Relaxed structures from a DFT study of a Ga dangling bond (backed by three N) near the interface of Si3N4 on the polar faces of GaN

They can include metastable forms and reference structures, such as a clean host or a free molecule. Learned potentials proposed many of the starting structures, and made any amorphous part.

A reaction's end (Ga75H22N146Si50, charge +1), relaxed in r2SCAN:
293
Lattice="11.4786 0 0 -0.4415 11.4701 0 -0.2932 -0.2245 23.9293" pbc="T T T"
H 7.243 10.307 0.028
N 10.16 1.23 0.45
N 0.032 6.63 0.546
N 9.182 4.402 0.687
N 1.687 0.434 0.84
N 6.994 1.965 0.794
N 3.842 2.714 0.841
N 0.762 3.565 0.843
N 6.131 4.979 0.76
N 2.168 8.858 0.832
N 10.54 9.637 0.785
N 4.303 11.092 0.788
N 3.058 5.777 0.86
N 8.305 7.356 0.929
N 5.265 8.079 0.894
N 7.418 10.405 1.017
Ga 8.737 2.499 1.257
Ga 9.234 10.971 1.322
Ga 0.405 1.678 1.365
Ga 5.695 3.171 1.412
Ga 10.949 4.875 1.422
Ga 4.752 6.263 1.412
Ga 1.786 7.031 1.366
Ga 10.135 7.842 1.35
Ga 0.843 10.184 1.388
Ga 6.53 0.276 1.454
Ga 3.371 0.903 1.462
Ga 2.585 4.088 1.467
Ga 7.845 5.562 1.459
Ga 3.917 9.337 1.496
Ga 6.999 8.615 1.561
N 0.357 1.745 3.34
N 8.797 2.507 3.272
N 10.968 4.836 3.341
N 10.108 7.851 3.311
N 9.222 10.941 3.3
N 6.534 0.201 3.405
N 3.475 0.952 3.409
N 5.656 3.264 3.37
N 2.572 4.006 3.408
N 7.876 5.553 3.378
N 4.816 6.32 3.382
N 1.695 7.094 3.351
N 3.911 9.368 3.414
N 0.817 10.128 3.362
N 7.004 8.616 3.464
Ga 1.683 0.454 3.989
Ga 10.093 1.241 3.992
Ga 7.014 2 3.961
Ga 3.903 2.739 4.028
Ga 0.804 3.513 3.997
Ga 9.212 4.272 3.981
Ga 6.104 5.035 4.018
Ga 3.026 5.811 3.98
Ga -0.05 6.606 4.014
Ga 8.354 7.339 4.013
Ga 2.123 8.866 4.02
Ga 10.533 9.651 3.975
Ga 7.458 10.431 4.005
Ga 5.231 8.087 4.055
Ga 4.345 11.161 4.056
N 7.011 1.994 5.933
N 9.218 4.281 5.933
N 3.023 5.813 5.946
N 10.533 9.655 5.937
N 1.69 0.465 5.964
N 10.096 1.23 5.958
N 3.905 2.751 5.98
N 0.811 3.517 5.955
N 6.118 5.04 5.961
N -0.064 6.589 5.962
N 8.348 7.351 5.955
N 5.229 8.102 5.99
N 2.132 8.883 5.971
N 7.458 10.421 5.959
N 4.345 11.166 6.002
Ga 6.564 0.215 6.593
Ga 3.448 0.973 6.617
Ga 0.382 1.739 6.621
Ga 8.767 2.5 6.583
Ga 5.678 3.251 6.587
Ga 2.578 4.032 6.594
Ga 10.982 4.796 6.587
Ga 7.889 5.561 6.557
Ga 4.786 6.307 6.592
Ga 1.714 7.092 6.589
Ga 10.107 7.885 6.597
Ga 7.008 8.63 6.569
Ga 3.897 9.377 6.607
Ga 0.811 10.159 6.618
Ga 9.22 10.918 6.606
N 8.763 2.506 8.539
N 5.674 3.247 8.544
N 10.996 4.8 8.542
N 7.888 5.577 8.496
N 4.79 6.299 8.541
N 1.72 7.099 8.534
N 10.115 7.915 8.55
N 7.003 8.634 8.515
N 6.552 0.201 8.56
N 3.45 0.979 8.58
N 0.394 1.737 8.601
N 2.579 4.031 8.557
N 3.895 9.365 8.552
N 0.822 10.163 8.597
N 9.22 10.919 8.57
Ga 9.209 4.311 9.122
Ga 6.136 5.034 9.14
Ga -0.051 6.61 9.134
Ga 8.341 7.365 9.115
Ga 5.242 8.09 9.127
Ga 10.09 1.238 9.191
Ga 6.999 1.986 9.179
Ga 3.901 2.767 9.199
Ga 0.835 3.526 9.236
Ga 3.016 5.813 9.191
Ga 2.135 8.868 9.213
Ga 7.45 10.402 9.175
Ga 4.323 11.15 9.159
Ga 1.711 0.457 9.279
Ga 10.551 9.689 9.277
N 9.201 4.35 11.05
N 8.354 7.391 11.034
N 10.069 1.254 11.136
N 6.152 5.009 11.092
N 3.009 5.816 11.142
N -0.056 6.646 11.057
N 5.255 8.057 11.068
N 7.439 10.398 11.149
N 4.281 11.101 11.109
N 6.995 1.963 11.157
N 3.904 2.779 11.168
N 0.83 3.54 11.238
N 2.145 8.845 11.177
N 1.736 0.451 11.291
N 10.565 9.758 11.322
Ga 10.961 4.88 11.648
Ga 6.489 0.15 11.694
Ga 8.777 2.576 11.692
Ga 5.685 3.25 11.736
Ga 7.881 5.638 11.708
Ga 4.802 6.264 11.692
Ga 10.099 7.91 11.731
Ga 7.006 8.594 11.7
Ga 3.933 9.279 11.723
Ga 3.518 0.99 11.807
Ga 1.676 7.062 11.811
Ga 0.35 1.732 11.856
Ga 2.6 4.071 11.912
Ga 9.132 11.01 11.852
Ga 0.936 10.119 12.003
H 0.193 1.535 13.391
N 6.077 -0.05 13.532
H 3.984 1.23 13.462
N 8.926 2.964 13.548
N 10.791 5.207 13.584
N 8.081 5.79 13.628
N 5.015 6.104 13.592
N 10.002 7.832 13.632
N 6.986 8.294 13.596
N 1.4 7.142 13.739
N 4.063 8.659 13.729
N 5.597 3.18 13.822
N 2.948 4.273 13.793
N 8.988 0.009 13.944
H -0.021 4.539 14.001
N 1.602 9.842 13.979
H 6.562 3.439 14.064
Si 9.145 4.585 14.079
Si 8.406 7.429 14.147
H 4.311 9.602 14.054
Si 5.504 7.604 14.188
Si 4.553 4.658 14.338
Si -0.219 6.841 14.266
Si 5.564 1.381 14.413
H 0.427 2.656 14.444
Si 2.39 8.336 14.481
H 9.284 10.972 14.481
Si 6.925 11.177 14.623
Si 8.792 1.728 14.702
N 0.536 3.391 15.149
N 7.183 1.388 15.235
H 3.832 11.046 15.238
Si 2.157 3.909 15.252
Si 0.855 10.58 15.26
N 1.444 0.799 15.494
N 9.195 4.334 15.746
N 10.637 10.607 15.695
N 3.345 2.709 15.825
N 4.568 0.347 15.85
N 10.048 1.834 15.911
N 5.693 7.64 15.903
N 8.474 7.856 15.86
N 6.58 10.168 15.937
N -0.383 6.785 16.017
N 4.705 4.797 16.076
Si 10.597 3.454 16.172
N 2.804 8.045 16.172
Si -0.18 0.776 16.287
Si 2.875 1.208 16.312
H 9.04 5.122 16.361
N 1.953 5.245 16.394
Si 7.042 8.57 16.445
Si 9.81 7.576 16.904
Si 4.373 7.905 16.902
N 1.289 10.038 16.904
H 6.376 1.978 17.026
Si 4.513 3.307 16.96
Si 5.332 10.806 17.01
Si 3.449 5.373 17.2
Si 0.497 5.74 17.156
Si -0.368 10.184 17.32
N 4.248 9.558 17.536
N 11.07 4.193 17.613
Si 2.5 9.153 17.613
N 5.598 2.212 17.651
H 6.814 6.04 17.833
N 2.518 1.36 17.947
N -0.172 0.304 18.007
N 10.309 8.899 17.959
N 9.4 6.424 18.09
N 4.066 6.676 18.097
N 6.871 0.103 18.202
N 3.495 3.975 18.186
N 7.079 8.761 18.157
H 1.96 0.629 18.365
N 0.607 6.733 18.591
H 8.726 2.128 18.697
Si 7.928 5.979 18.793
Si 7.39 10.336 18.913
Si 2.663 2.731 18.959
N 9.641 2.192 19.135
Si 10.06 3.872 19.056
Si 5.881 1.25 19.163
N 8.354 4.411 19.326
N 2.105 8.837 19.34
Si 10.357 0.673 19.443
Si 10.568 6.497 19.378
N 8.986 10.653 19.528
Si 6.501 8.105 19.73
Si 10.116 9.276 19.665
Si 4.276 6.259 19.83
N 4.967 -0.098 19.95
Si 1.604 7.252 19.949
N 1.305 3.02 19.988
N 3.838 2.265 20.094
N 10.928 4.961 20.078
N 5.426 4.885 20.154
N 7.499 6.842 20.249
N 6.402 2.466 20.332
N 2.567 5.843 20.271
N 9.899 7.751 20.328
N 4.89 7.907 20.273
N 6.641 9.732 20.333
Si 7.119 4.026 20.434
N 2.137 0.307 20.513
Si 1.121 4.645 20.628
N -0.026 9.873 20.612
Si 1.717 10.05 20.595
Si 4.898 3.352 20.748
Si 3.772 0.715 20.803
Si 4.776 9.712 20.821
N 10.989 0.92 21.148
Si 1.128 1.583 21.074
H -0.386 10.686 21.13
Si 8.694 7.352 21.482
H 0.169 8.218 21.526
N 0.707 7.353 21.564
N 3.135 9.865 21.684
Si 7.261 10.077 21.934
N 8.361 0.27 22.158
N 7.364 4.283 22.169
N 0.773 4.821 22.332
N 8.204 8.727 22.328
N 4.517 3.621 22.403
N 9.547 6.011 22.366
N 5.526 10.131 22.413
H 7.566 0.803 22.532
N 4.081 0.929 22.473
Si 9.801 1.248 22.518
N 1.678 2.29 22.548
N 10.123 3.022 22.524
H 5.496 6.106 22.552
Si -0.163 6.229 22.661
Si 8.969 4.382 22.841
Si 5.787 4.711 22.942
Si 4.051 10.819 22.972
Si 3.43 2.396 23.054
Si 0.38 3.343 23.054
H 1.934 8.632 23.74
H 10.178 9.398 23.693
H 7.956 7.29 23.848
H 5.011 7.912 23.804

A reaction's end (Ga75H22N146Si50, charge +1), relaxed in r2SCAN:
293
Lattice="11.4786 0 0 -0.4415 11.4701 0 -0.2932 -0.2245 23.9293" pbc="T T T"
H 7.227 10.304 0.026
N 10.159 1.233 0.446
N 0.032 6.631 0.548
N 9.184 4.405 0.69
N 1.685 0.433 0.847
N 6.991 1.967 0.804
N 3.839 2.714 0.848
N 0.761 3.567 0.843
N 6.131 4.982 0.772
N 2.167 8.857 0.833
N 10.537 9.636 0.782
N 4.302 11.093 0.788
N 3.057 5.776 0.869
N 8.302 7.355 0.928
N 5.263 8.079 0.895
N 7.413 10.405 1.013
Ga 8.737 2.5 1.25
Ga 10.132 7.84 1.345
Ga 9.229 10.972 1.31
Ga 0.401 1.679 1.36
Ga 5.691 3.173 1.412
Ga 10.95 4.876 1.421
Ga 4.751 6.263 1.414
Ga 1.783 7.029 1.363
Ga 0.839 10.183 1.384
Ga 6.527 0.275 1.451
Ga 3.372 0.902 1.458
Ga 2.582 4.086 1.468
Ga 7.846 5.561 1.462
Ga 3.916 9.338 1.493
Ga 6.997 8.614 1.557
N 0.353 1.74 3.341
N 8.794 2.505 3.27
N 10.964 4.832 3.342
N 10.103 7.845 3.309
N 9.216 10.937 3.293
N 6.53 0.196 3.407
N 3.472 0.947 3.412
N 5.651 3.26 3.375
N 2.569 4.001 3.413
N 7.873 5.549 3.383
N 4.813 6.316 3.386
N 1.69 7.088 3.351
N 3.908 9.363 3.414
N 0.812 10.122 3.362
N 7 8.611 3.463
Ga 1.678 0.449 3.983
Ga 10.086 1.234 3.983
Ga 7.011 1.996 3.954
Ga 3.898 2.733 4.028
Ga 0.799 3.51 3.991
Ga 9.208 4.267 3.979
Ga 6.1 5.03 4.017
Ga 3.023 5.807 3.977
Ga -0.055 6.602 4.012
Ga 8.349 7.334 4.013
Ga 2.119 8.859 4.012
Ga 10.525 9.645 3.966
Ga 7.455 10.425 4
Ga 5.229 8.081 4.053
Ga 4.341 11.156 4.055
N 7.005 1.986 5.931
N 9.211 4.273 5.934
N 3.019 5.803 5.947
N 10.519 9.643 5.929
N 1.684 0.454 5.967
N 10.084 1.219 5.952
N 3.898 2.739 5.988
N 0.804 3.511 5.951
N 6.112 5.031 5.962
N -0.07 6.581 5.962
N 8.338 7.341 5.958
N 5.225 8.091 5.992
N 2.127 8.869 5.964
N 7.452 10.41 5.957
N 4.34 11.156 6.008
Ga 6.564 0.207 6.585
Ga 3.443 0.961 6.615
Ga 0.367 1.734 6.601
Ga 8.76 2.492 6.579
Ga 5.675 3.243 6.581
Ga 2.569 4.025 6.587
Ga 10.974 4.788 6.584
Ga 7.881 5.551 6.56
Ga 4.781 6.295 6.595
Ga 1.707 7.081 6.586
Ga 10.097 7.874 6.594
Ga 7.002 8.622 6.572
Ga 3.89 9.36 6.598
Ga 0.8 10.138 6.595
Ga 9.211 10.907 6.603
N 8.753 2.496 8.538
N 5.669 3.237 8.542
N 10.988 4.788 8.542
N 7.875 5.562 8.502
N 4.785 6.281 8.548
N 1.713 7.083 8.533
N 10.102 7.897 8.548
N 6.993 8.625 8.523
N 3.888 9.342 8.545
N 6.555 0.193 8.555
N 3.442 0.958 8.607
N 0.369 1.734 8.579
N 2.569 4.02 8.556
N 0.803 10.126 8.57
N 9.21 10.904 8.572
Ga 9.201 4.299 9.125
Ga -0.059 6.597 9.133
Ga 8.33 7.349 9.118
Ga 5.235 8.071 9.135
Ga 4.345 11.112 9.129
Ga 1.653 0.423 9.205
Ga 10.073 1.225 9.188
Ga 6.994 1.978 9.182
Ga 3.902 2.775 9.173
Ga 0.824 3.514 9.232
Ga 6.129 5.017 9.156
Ga 3.009 5.803 9.195
Ga 2.127 8.851 9.211
Ga 7.443 10.392 9.19
Ga 10.534 9.666 9.274
N 8.339 7.371 11.035
N 10.058 1.238 11.134
N 9.195 4.338 11.052
N 6.136 4.975 11.115
N 3.003 5.796 11.146
N -0.061 6.632 11.055
N 5.244 8.039 11.075
N 4.301 11.069 11.106
N 1.666 0.401 11.209
N 6.993 1.961 11.155
N 3.897 2.752 11.181
N 0.826 3.522 11.236
N 2.143 8.83 11.173
N 7.418 10.396 11.168
N 10.548 9.733 11.315
Ga 3.447 0.933 11.446
Ga 6.488 0.172 11.74
Ga 8.777 2.565 11.699
Ga 10.956 4.868 11.653
Ga 7.871 5.619 11.721
Ga 4.795 6.246 11.709
Ga 10.086 7.887 11.732
Ga 6.997 8.581 11.704
Ga 0.335 1.714 11.842
Ga 5.682 3.213 11.783
Ga 1.669 7.047 11.816
Ga 3.925 9.251 11.754
Ga 2.585 4.064 11.932
Ga 9.126 10.992 11.865
Ga 0.912 10.078 12.008
H 0.268 1.489 13.38
N 6.088 0.085 13.579
H 3.415 0.705 13.57
H 3.265 1.451 13.554
N 8.958 2.942 13.552
N 10.799 5.199 13.585
N 8.083 5.769 13.638
N 5.011 6.099 13.606
N 9.998 7.816 13.629
N 6.986 8.28 13.593
N 1.403 7.134 13.739
N 4.067 8.679 13.742
N 2.968 4.242 13.801
N 9.031 -0.016 13.932
N 5.595 3.129 13.899
H -0.009 4.534 14.005
N 1.592 9.832 13.954
H 6.572 3.405 14.078
Si 9.159 4.569 14.086
H 4.271 9.611 14.135
Si 8.404 7.416 14.155
Si 5.503 7.605 14.202
Si -0.216 6.836 14.27
Si 4.565 4.653 14.373
H 0.465 2.654 14.462
Si 2.391 8.334 14.486
H 9.324 10.946 14.482
Si 6.968 11.168 14.627
Si 5.719 1.389 14.693
Si 8.887 1.704 14.716
N 0.564 3.404 15.149
N 7.331 1.369 15.342
Si 2.183 3.908 15.281
Si 0.906 10.592 15.262
N 1.548 0.798 15.52
N 10.683 10.645 15.679
N 9.215 4.317 15.752
N 4.689 0.487 15.928
N 10.135 1.833 15.908
N 3.379 2.737 15.859
N 5.699 7.645 15.909
N 8.473 7.856 15.859
N 6.588 10.167 15.926
N -0.383 6.787 16.017
N 4.712 4.837 16.098
Si 10.631 3.461 16.181
N 2.813 8.037 16.169
Si -0.078 0.798 16.299
Si 3.036 1.18 16.315
H 9.047 5.102 16.368
N 1.959 5.261 16.395
Si 7.044 8.582 16.451
Si 9.808 7.579 16.905
Si 4.382 7.924 16.906
N 1.294 10.014 16.896
Si 5.284 10.86 16.941
Si 4.546 3.35 17.002
H 6.471 2.108 17.121
Si 3.446 5.399 17.214
Si 0.506 5.754 17.16
Si -0.358 10.187 17.304
N 4.25 9.577 17.529
N 11.088 4.207 17.619
Si 2.515 9.159 17.615
N 5.708 2.38 17.745
H 6.818 6.037 17.841
N 2.595 1.353 17.949
N 10.303 8.91 17.944
N -0.13 0.306 18.012
N 9.403 6.426 18.092
N 4.067 6.701 18.11
N 6.858 0.119 18.184
N 3.491 4.004 18.205
N 7.088 8.767 18.159
H 2.056 0.609 18.367
N 0.612 6.748 18.592
H 8.741 2.135 18.683
Si 7.932 5.982 18.802
Si 7.378 10.358 18.893
Si 2.676 2.734 18.956
N 9.658 2.2 19.116
Si 10.07 3.882 19.06
Si 5.914 1.272 19.173
N 8.362 4.418 19.344
N 2.113 8.847 19.344
Si 10.372 0.679 19.428
Si 10.573 6.508 19.379
N 8.986 10.669 19.507
Si 6.508 8.121 19.729
Si 10.114 9.291 19.652
Si 4.283 6.272 19.838
N 4.981 -0.072 19.96
N 1.304 3.024 19.979
Si 1.61 7.265 19.952
N 3.829 2.294 20.124
N 10.937 4.974 20.081
N 5.433 4.895 20.173
N 2.571 5.857 20.28
N 7.504 6.855 20.252
N 9.903 7.766 20.322
N 4.9 7.919 20.281
N 6.646 9.75 20.326
N 6.412 2.467 20.388
Si 7.123 4.033 20.448
N 2.147 0.317 20.516
Si 1.13 4.652 20.625
N -0.023 9.885 20.603
Si 1.722 10.061 20.594
Si 3.78 0.735 20.807
Si 4.905 3.363 20.77
Si 4.785 9.729 20.816
N 10.993 0.931 21.143
Si 1.133 1.593 21.067
H -0.385 10.696 21.122
Si 8.699 7.367 21.478
H 0.166 8.229 21.527
N 0.708 7.365 21.568
N 3.142 9.874 21.685
Si 7.266 10.091 21.927
N 8.366 0.283 22.148
N 7.366 4.303 22.183
N 0.778 4.828 22.332
N 8.211 8.743 22.327
N 4.518 3.636 22.424
N 9.551 6.023 22.367
N 5.534 10.144 22.414
H 7.563 0.825 22.49
N 4.082 0.938 22.482
Si 9.805 1.258 22.505
N 1.678 2.298 22.548
N 10.123 3.032 22.524
H 5.496 6.121 22.57
Si -0.16 6.236 22.656
Si 8.972 4.395 22.844
Si 5.788 4.724 22.952
Si 4.054 10.826 22.968
Si 3.43 2.404 23.056
Si 0.382 3.35 23.05
H 1.932 8.631 23.74
H 10.173 9.395 23.69
H 7.953 7.284 23.846
H 5.007 7.908 23.805

A reaction's end (Ga75H22N146Si50, charge +1), relaxed in HSE06:
293
Lattice="11.4786 0 0 -0.4415 11.4701 0 -0.2932 -0.2245 23.9293" pbc="T T T"
H 7.247 10.298 0.029
N 10.162 1.231 0.448
N 0.031 6.63 0.539
N 9.184 4.405 0.686
N 6.995 1.965 0.821
N 3.841 2.713 0.841
N 0.763 3.566 0.836
N 6.13 4.98 0.764
N 2.168 8.858 0.841
N 10.541 9.637 0.794
N 4.305 11.089 0.781
N 1.689 0.433 0.865
N 3.057 5.776 0.887
N 8.306 7.358 0.932
N 5.267 8.079 0.905
N 7.419 10.402 1.016
Ga 8.741 2.499 1.255
Ga 9.233 10.971 1.323
Ga 0.405 1.681 1.363
Ga 5.693 3.173 1.413
Ga 10.953 4.875 1.415
Ga 4.754 6.262 1.42
Ga 1.782 7.03 1.367
Ga 10.136 7.84 1.352
Ga 0.843 10.182 1.398
Ga 6.532 0.27 1.454
Ga 3.378 0.901 1.46
Ga 2.583 4.083 1.469
Ga 7.846 5.562 1.457
Ga 3.919 9.338 1.499
Ga 7.001 8.614 1.567
N 0.357 1.742 3.342
N 8.8 2.505 3.275
N 10.97 4.833 3.338
N 10.108 7.846 3.315
N 9.222 10.938 3.305
N 6.535 0.195 3.41
N 3.48 0.947 3.412
N 5.656 3.261 3.376
N 2.572 3.999 3.412
N 7.877 5.549 3.38
N 4.818 6.317 3.391
N 1.693 7.09 3.356
N 3.912 9.365 3.42
N 0.817 10.123 3.372
N 7.005 8.613 3.472
Ga 1.685 0.452 3.986
Ga 10.095 1.237 3.992
Ga 7.015 1.996 3.957
Ga 3.903 2.733 4.03
Ga 0.804 3.51 3.996
Ga 9.214 4.269 3.978
Ga 6.105 5.03 4.02
Ga 3.026 5.806 3.978
Ga -0.05 6.601 4.015
Ga 8.354 7.333 4.015
Ga 2.125 8.861 4.024
Ga 10.533 9.646 3.977
Ga 7.459 10.427 4.01
Ga 5.231 8.083 4.06
Ga 4.347 11.157 4.061
N 7.011 1.986 5.937
N 9.219 4.275 5.934
N 3.025 5.803 5.949
N 10.532 9.646 5.94
N 1.694 0.457 5.966
N 10.098 1.223 5.96
N 3.905 2.74 5.986
N 0.812 3.51 5.956
N 6.119 5.032 5.965
N -0.063 6.582 5.964
N 8.347 7.343 5.96
N 5.229 8.095 5.999
N 2.135 8.874 5.977
N 7.457 10.414 5.968
N 4.348 11.158 6.011
Ga 6.563 0.208 6.599
Ga 3.451 0.963 6.624
Ga 0.386 1.731 6.618
Ga 8.769 2.494 6.578
Ga 5.676 3.244 6.586
Ga 2.58 4.023 6.595
Ga 10.984 4.788 6.586
Ga 7.888 5.552 6.559
Ga 4.785 6.298 6.595
Ga 1.715 7.082 6.588
Ga 10.107 7.875 6.596
Ga 7.008 8.621 6.572
Ga 3.898 9.37 6.614
Ga 0.813 10.151 6.614
Ga 9.222 10.911 6.605
N 8.767 2.498 8.538
N 5.671 3.239 8.546
N 10.998 4.789 8.542
N 7.885 5.565 8.5
N 4.791 6.287 8.548
N 1.72 7.085 8.536
N 7 8.623 8.523
N 6.553 0.195 8.579
N 3.455 0.961 8.592
N 0.397 1.726 8.598
N 2.582 4.017 8.56
N 10.113 7.901 8.55
N 3.896 9.356 8.565
N 0.822 10.148 8.593
N 9.222 10.907 8.573
Ga 9.213 4.304 9.119
Ga 6.134 5.02 9.148
Ga -0.051 6.598 9.133
Ga 8.34 7.351 9.115
Ga 5.239 8.076 9.134
Ga 10.095 1.228 9.183
Ga 7.003 1.99 9.167
Ga 3.901 2.752 9.209
Ga 0.838 3.514 9.235
Ga 3.016 5.798 9.194
Ga 2.132 8.854 9.211
Ga 7.455 10.389 9.17
Ga 4.324 11.136 9.18
Ga 1.71 0.44 9.28
Ga 10.554 9.672 9.271
N 9.205 4.345 11.046
N 8.347 7.378 11.035
N 10.072 1.242 11.13
N 6.15 4.985 11.105
N 3.008 5.802 11.145
N -0.06 6.632 11.056
N 5.249 8.038 11.08
N 7.006 1.98 11.157
N 3.904 2.758 11.175
N 0.833 3.527 11.238
N 2.14 8.826 11.177
N 7.442 10.389 11.16
N 4.308 11.083 11.153
N 1.731 0.424 11.274
N 10.565 9.736 11.315
Ga 6.524 0.187 11.623
Ga 10.965 4.866 11.649
Ga 8.797 2.575 11.685
Ga 7.88 5.623 11.711
Ga 4.801 6.241 11.7
Ga 10.094 7.891 11.731
Ga 7.001 8.575 11.701
Ga 3.918 9.247 11.725
Ga 0.361 1.714 11.847
Ga 5.67 3.231 11.762
Ga 1.669 7.042 11.812
Ga 9.152 10.992 11.829
Ga 3.495 0.974 11.85
Ga 2.604 4.056 11.921
Ga 0.932 10.099 12.011
H 0.204 1.515 13.389
H 3.824 1.122 13.45
N 8.951 2.959 13.536
H 4.935 10.827 13.504
N 6.112 0.045 13.561
N 10.791 5.194 13.585
N 8.08 5.775 13.631
N 5.022 6.085 13.597
N 9.988 7.814 13.628
N 6.972 8.281 13.597
N 1.382 7.11 13.735
N 2.95 4.272 13.801
N 4.044 8.649 13.756
N 5.586 3.146 13.884
N 9.02 0.005 13.953
H -0.021 4.532 14.008
N 1.568 9.798 13.965
H 6.555 3.414 14.088
Si 9.155 4.578 14.077
Si 8.395 7.415 14.152
Si 5.498 7.584 14.2
Si -0.235 6.826 14.265
H 4.173 9.508 14.298
Si 4.544 4.652 14.366
H 0.455 2.651 14.462
Si 2.351 8.304 14.49
H 9.332 10.975 14.482
Si 5.576 1.425 14.646
Si 8.864 1.732 14.696
Si 6.999 11.191 14.688
N 7.259 1.386 15.23
N 0.558 3.392 15.158
Si 2.177 3.908 15.272
Si 0.894 10.586 15.257
N 1.526 0.794 15.5
N 9.203 4.315 15.74
N 10.67 10.646 15.673
N 3.387 2.729 15.833
N 4.664 0.454 15.892
N 10.106 1.836 15.9
N 5.685 7.644 15.908
N 8.461 7.855 15.858
N 6.564 10.166 15.928
N -0.399 6.78 16.012
N 4.691 4.833 16.093
Si 10.617 3.46 16.174
N 2.795 8.028 16.173
Si -0.096 0.802 16.281
Si 3.013 1.175 16.281
H 9.032 5.094 16.361
N 1.943 5.248 16.402
Si 7.031 8.572 16.449
Si 9.8 7.577 16.902
Si 4.366 7.918 16.906
N 1.279 10.017 16.893
Si 5.262 10.86 16.946
Si 4.529 3.345 16.99
H 6.439 2.077 17.1
Si 3.431 5.392 17.212
Si 0.485 5.747 17.157
Si -0.373 10.195 17.299
N 4.23 9.572 17.514
N 11.067 4.21 17.613
Si 2.496 9.152 17.605
N 5.678 2.351 17.719
H 6.812 6.048 17.844
N 2.584 1.352 17.92
N 10.292 8.912 17.934
N -0.145 0.314 17.998
N 9.399 6.425 18.091
N 4.056 6.694 18.106
N 6.832 0.12 18.175
N 3.487 3.996 18.2
N 7.073 8.772 18.154
H 2.037 0.612 18.331
N 0.601 6.748 18.583
H 8.696 2.153 18.799
Si 7.929 5.987 18.802
Si 2.68 2.718 18.945
Si 7.362 10.363 18.886
N 9.656 2.209 19.117
Si 10.062 3.889 19.052
Si 5.875 1.279 19.168
N 8.357 4.423 19.344
N 2.107 8.841 19.334
Si 10.367 0.684 19.423
Si 10.569 6.51 19.378
N 8.975 10.675 19.492
Si 10.103 9.294 19.638
Si 6.502 8.121 19.725
Si 4.276 6.271 19.831
Si 1.6 7.26 19.939
N 4.976 -0.087 19.954
N 1.32 3.024 19.978
N 3.857 2.263 20.087
N 10.939 4.973 20.073
N 5.425 4.895 20.174
N 7.497 6.855 20.249
N 2.563 5.856 20.268
N 9.892 7.771 20.316
N 4.894 7.92 20.27
N 6.641 9.749 20.321
N 6.41 2.475 20.366
Si 7.113 4.046 20.445
N 2.139 0.317 20.5
Si 1.131 4.653 20.617
N -0.029 9.888 20.58
Si 1.716 10.059 20.577
Si 3.774 0.713 20.805
Si 4.903 3.354 20.759
Si 4.78 9.73 20.809
N 10.993 0.928 21.14
Si 1.132 1.594 21.061
H -0.387 10.699 21.099
N 0.693 7.356 21.544
Si 8.692 7.367 21.473
H 0.146 8.215 21.495
N 3.138 9.886 21.669
Si 7.262 10.087 21.921
N 8.371 0.273 22.154
N 7.362 4.301 22.178
N 0.774 4.824 22.323
N 8.199 8.736 22.322
N 4.513 3.624 22.411
N 9.546 6.02 22.359
N 5.529 10.14 22.403
H 7.569 0.817 22.488
N 4.074 0.933 22.475
Si 9.808 1.252 22.512
N 1.677 2.295 22.542
N 10.122 3.027 22.526
H 5.479 6.109 22.562
Si -0.168 6.229 22.645
Si 8.97 4.391 22.841
Si 5.782 4.715 22.943
Si 0.379 3.347 23.045
Si 4.053 10.824 22.962
Si 3.426 2.398 23.052
H 10.181 9.398 23.705
H 5.014 7.909 23.817
H 1.931 8.637 23.751
H 7.961 7.294 23.852
